Relaxed structures from a DFT study of these cases:
- the A step (close-packed, with a square microfacet) on the (111) surface of NiSi2; fluorite structure, unreconstructed, terrace ending in a whole Si-Ni-Si layer, one layer high, from the vicinal (113) surface with terraces 5.5 Å wide
- the (113) surface of NiSi2; fluorite structure, unreconstructed, terrace ending in a whole Si-Ni-Si layer, vicinal to (111)

They can include metastable forms, forms that only their symmetry keeps from distorting, and reference structures, such as a clean host or a free molecule. Many lattices were held, and may come from another functional.

A slab (9 Ni and 20 Si atoms), relaxed in PBEsol:
29
Lattice="3.8125 0 0 1.9063 6.3223 0 0 0 27.4" pbc="T T F"
Si 1.906 0.459 6.171
Si 1.906 5.168 6.76
Ni 3.813 1.206 7.284
Si 3.813 3.533 7.535
Si 1.906 1.791 8.425
Ni 1.906 4.076 8.908
Si 3.813 0.045 9.231
Si 3.813 4.619 10.057
Ni 1.906 0.593 10.473
Si 1.906 2.894 10.867
Si 3.813 1.155 11.668
Ni 3.813 3.448 12.094
Si 3.813 5.745 12.478
Si 1.906 4.03 13.29
Ni 0 0 13.7
Si 3.813 2.293 14.11
Si 1.906 0.577 14.922
Ni 1.906 2.875 15.306
Si 1.906 5.167 15.732
Si 3.813 3.428 16.533
Ni 3.813 5.729 16.927
Si 1.906 1.703 17.343
Si 1.906 6.277 18.169
Ni 3.813 2.246 18.492
Si 3.813 4.532 18.975
Si 1.906 2.789 19.865
Ni 1.906 5.116 20.116
Si 3.813 1.154 20.64
Si 3.813 5.864 21.229

A slab (3 Ni and 6 Si atoms), relaxed in PBEsol:
9
Lattice="3.8125 0 0 1.9063 3.3017 0 0 0 19.8" pbc="T T F"
Si 0 0 6.137
Ni 1.906 1.101 6.829
Si 3.813 2.201 7.541
Si 1.906 1.101 9.125
Ni 3.813 2.201 9.9
Si 0 0 10.675
Si 3.813 2.201 12.259
Ni 0 0 12.971
Si 1.906 1.101 13.663

A slab (4 Ni and 8 Si atoms), relaxed in PBEsol:
12
Lattice="3.8125 0 0 1.9063 3.3017 0 0 0 22.9" pbc="T T F"
Si 0 0 6.123
Ni 1.906 1.101 6.817
Si 3.813 2.201 7.531
Si 1.906 1.101 9.112
Ni 3.813 2.201 9.888
Si 0 0 10.678
Si 3.813 2.201 12.222
Ni 0 0 13.012
Si 1.906 1.101 13.788
Si 0 0 15.369
Ni 1.906 1.101 16.083
Si 3.813 2.201 16.777

A slab (5 Ni and 10 Si atoms), relaxed in PBEsol:
15
Lattice="3.8125 0 0 1.9063 3.3017 0 0 0 26" pbc="T T F"
Si 0 0 6.096
Ni 1.906 1.101 6.798
Si 3.813 2.201 7.512
Si 1.906 1.101 9.094
Ni 3.813 2.201 9.87
Si 0 0 10.666
Si 3.813 2.201 12.209
Ni 0 0 13
Si 1.906 1.101 13.791
Si 0 0 15.334
Ni 1.906 1.101 16.13
Si 3.813 2.201 16.906
Si 1.906 1.101 18.488
Ni 3.813 2.201 19.202
Si 0 0 19.904

A slab (6 Ni and 12 Si atoms), relaxed in PBEsol:
18
Lattice="3.8125 0 0 1.9063 3.3017 0 0 0 29.1" pbc="T T F"
Si 0 0 6.104
Ni 1.906 1.101 6.809
Si 3.813 2.201 7.516
Si 1.906 1.101 9.101
Ni 3.813 2.201 9.877
Si 0 0 10.66
Si 3.813 2.201 12.213
Ni 0 0 12.992
Si 1.906 1.101 13.773
Si 0 0 15.327
Ni 1.906 1.101 16.108
Si 3.813 2.201 16.887
Si 1.906 1.101 18.44
Ni 3.813 2.201 19.223
Si 0 0 19.999
Si 3.813 2.201 21.584
Ni 0 0 22.291
Si 1.906 1.101 22.996

A slab (7 Ni and 14 Si atoms), relaxed in PBEsol:
21
Lattice="3.8125 0 0 1.9063 3.3017 0 0 0 32.2" pbc="T T F"
Si 0 0 6.121
Ni 1.906 1.101 6.823
Si 3.813 2.201 7.528
Si 1.906 1.101 9.112
Ni 3.813 2.201 9.889
Si 0 0 10.665
Si 3.813 2.201 12.221
Ni 0 0 12.999
Si 1.906 1.101 13.766
Si 0 0 15.331
Ni 1.906 1.101 16.1
Si 3.813 2.201 16.869
Si 1.906 1.101 18.434
Ni 3.813 2.201 19.201
Si 0 0 19.979
Si 3.813 2.201 21.535
Ni 0 0 22.311
Si 1.906 1.101 23.088
Si 0 0 24.672
Ni 1.906 1.101 25.377
Si 3.813 2.201 26.079

A slab (8 Ni and 16 Si atoms), relaxed in PBEsol:
24
Lattice="3.8125 0 0 1.9063 3.3017 0 0 0 35.3" pbc="T T F"
Si 0 0 6.11
Ni 1.906 1.101 6.812
Si 3.813 2.201 7.518
Si 1.906 1.101 9.102
Ni 3.813 2.201 9.88
Si 0 0 10.66
Si 3.813 2.201 12.211
Ni 0 0 12.995
Si 1.906 1.101 13.764
Si 0 0 15.326
Ni 1.906 1.101 16.101
Si 3.813 2.201 16.866
Si 1.906 1.101 18.434
Ni 3.813 2.201 19.199
Si 0 0 19.974
Si 3.813 2.201 21.536
Ni 0 0 22.305
Si 1.906 1.101 23.089
Si 0 0 24.64
Ni 1.906 1.101 25.42
Si 3.813 2.201 26.198
Si 1.906 1.101 27.782
Ni 3.813 2.201 28.488
Si 0 0 29.19

A slab (6 Ni and 14 Si atoms), relaxed in PBEsol:
20
Lattice="3.8125 0 0 1.9063 6.3223 0 0 0 22.6" pbc="T T F"
Si 2.859 4.82 6.177
Si 4.766 3.182 6.785
Ni 4.766 5.562 7.28
Si 2.859 1.556 7.57
Si 2.859 6.126 8.45
Ni 0.953 2.088 8.936
Si 4.766 4.378 9.237
Si 2.859 2.609 10.117
Ni 2.859 4.919 10.467
Si 0.953 0.887 10.9
Si 4.766 5.435 11.7
Ni 2.859 1.403 12.133
Si 2.859 3.714 12.483
Si 0.953 1.944 13.363
Ni 4.766 4.235 13.664
Si 2.859 0.197 14.15
Si 2.859 4.767 15.03
Ni 0.953 0.76 15.32
Si 0.953 3.14 15.815
Si 2.859 1.503 16.423

A slab (10 Ni and 20 Si atoms), relaxed in PBEsol:
30
Lattice="3.8125 0 0 1.9063 6.3223 0 0 0 27.4" pbc="T T F"
Si 2.859 3.845 6.088
Ni 2.859 6.157 6.526
Si 0.953 2.189 6.666
Si 2.859 0.396 7.558
Ni 2.859 2.678 8.139
Si 2.859 4.97 8.427
Si 4.766 3.226 9.263
Ni 4.766 5.531 9.673
Si 2.859 1.49 10.059
Si 2.859 6.077 10.863
Ni 0.953 2.045 11.299
Si 4.766 4.34 11.662
Si 2.859 2.604 12.495
Ni 2.859 4.901 12.889
Si 0.953 0.867 13.296
Si 4.766 5.455 14.104
Ni 2.859 1.421 14.511
Si 2.859 3.719 14.905
Si 0.953 1.982 15.738
Ni 4.766 4.277 16.101
Si 2.859 0.246 16.537
Si 2.859 4.832 17.341
Ni 0.953 0.791 17.727
Si 0.953 3.096 18.137
Si 2.859 1.352 18.973
Ni 2.859 3.644 19.261
Si 2.859 5.927 19.842
Si 4.766 4.133 20.734
Ni 2.859 0.166 20.874
Si 2.859 2.478 21.312

A slab (7 Ni and 14 Si atoms), relaxed in PBEsol:
21
Lattice="3.8125 0 0 1.9063 6.3223 0 0 0 22.6" pbc="T T F"
Si 1.906 1.809 6.106
Ni 1.906 4.111 6.556
Si 3.813 0.145 6.707
Si 3.813 4.674 7.588
Ni 1.906 0.643 8.155
Si 1.906 2.927 8.458
Si 3.813 1.18 9.286
Ni 3.813 3.486 9.693
Si 3.813 5.772 10.079
Si 1.906 4.027 10.902
Ni 0 0 11.3
Si 3.813 2.295 11.698
Si 1.906 0.551 12.521
Ni 1.906 2.836 12.907
Si 1.906 5.142 13.314
Si 3.813 3.396 14.142
Ni 3.813 5.68 14.445
Si 1.906 1.648 15.012
Si 1.906 6.177 15.893
Ni 3.813 2.212 16.044
Si 3.813 4.514 16.494

A slab (10 Ni and 18 Si atoms), relaxed in PBEsol:
28
Lattice="3.8125 0 0 1.9063 6.3223 0 0 0 26.6" pbc="T T F"
Ni 2.859 6.202 6.229
Si 0.953 2.12 6.471
Si 2.859 0.398 7.214
Ni 2.859 2.699 7.689
Si 2.859 4.959 8.055
Si 4.766 3.265 8.833
Ni 4.766 5.552 9.328
Si 2.859 1.525 9.641
Si 2.859 6.086 10.49
Ni 0.953 2.068 10.867
Si 4.766 4.354 11.289
Si 2.859 2.612 12.074
Ni 2.859 4.896 12.52
Si 0.953 0.874 12.874
Si 4.766 5.448 13.726
Ni 2.859 1.426 14.08
Si 2.859 3.71 14.526
Si 0.953 1.969 15.311
Ni 4.766 4.254 15.733
Si 2.859 0.236 16.11
Si 2.859 4.798 16.959
Ni 0.953 0.77 17.272
Si 0.953 3.057 17.767
Si 2.859 1.364 18.545
Ni 2.859 3.623 18.911
Si 2.859 5.924 19.386
Si 4.766 4.202 20.129
Ni 2.859 0.12 20.371

A slab (8 Ni and 14 Si atoms), relaxed in PBEsol:
22
Lattice="3.8125 0 0 1.9063 6.3223 0 0 0 23.4" pbc="T T F"
Ni 2.859 2.76 6.244
Si 2.859 5.009 6.471
Si 4.766 3.271 7.234
Ni 4.766 5.585 7.682
Si 2.859 1.511 8.068
Si 2.859 6.131 8.838
Ni 0.953 2.093 9.342
Si 4.766 4.392 9.636
Si 2.859 2.611 10.525
Ni 2.859 4.922 10.856
Si 0.953 0.884 11.309
Si 4.766 5.438 12.091
Ni 2.859 1.401 12.544
Si 2.859 3.712 12.875
Si 0.953 1.931 13.764
Ni 4.766 4.229 14.058
Si 2.859 0.191 14.562
Si 2.859 4.812 15.332
Ni 0.953 0.737 15.718
Si 0.953 3.051 16.166
Si 2.859 1.313 16.929
Ni 2.859 3.562 17.156
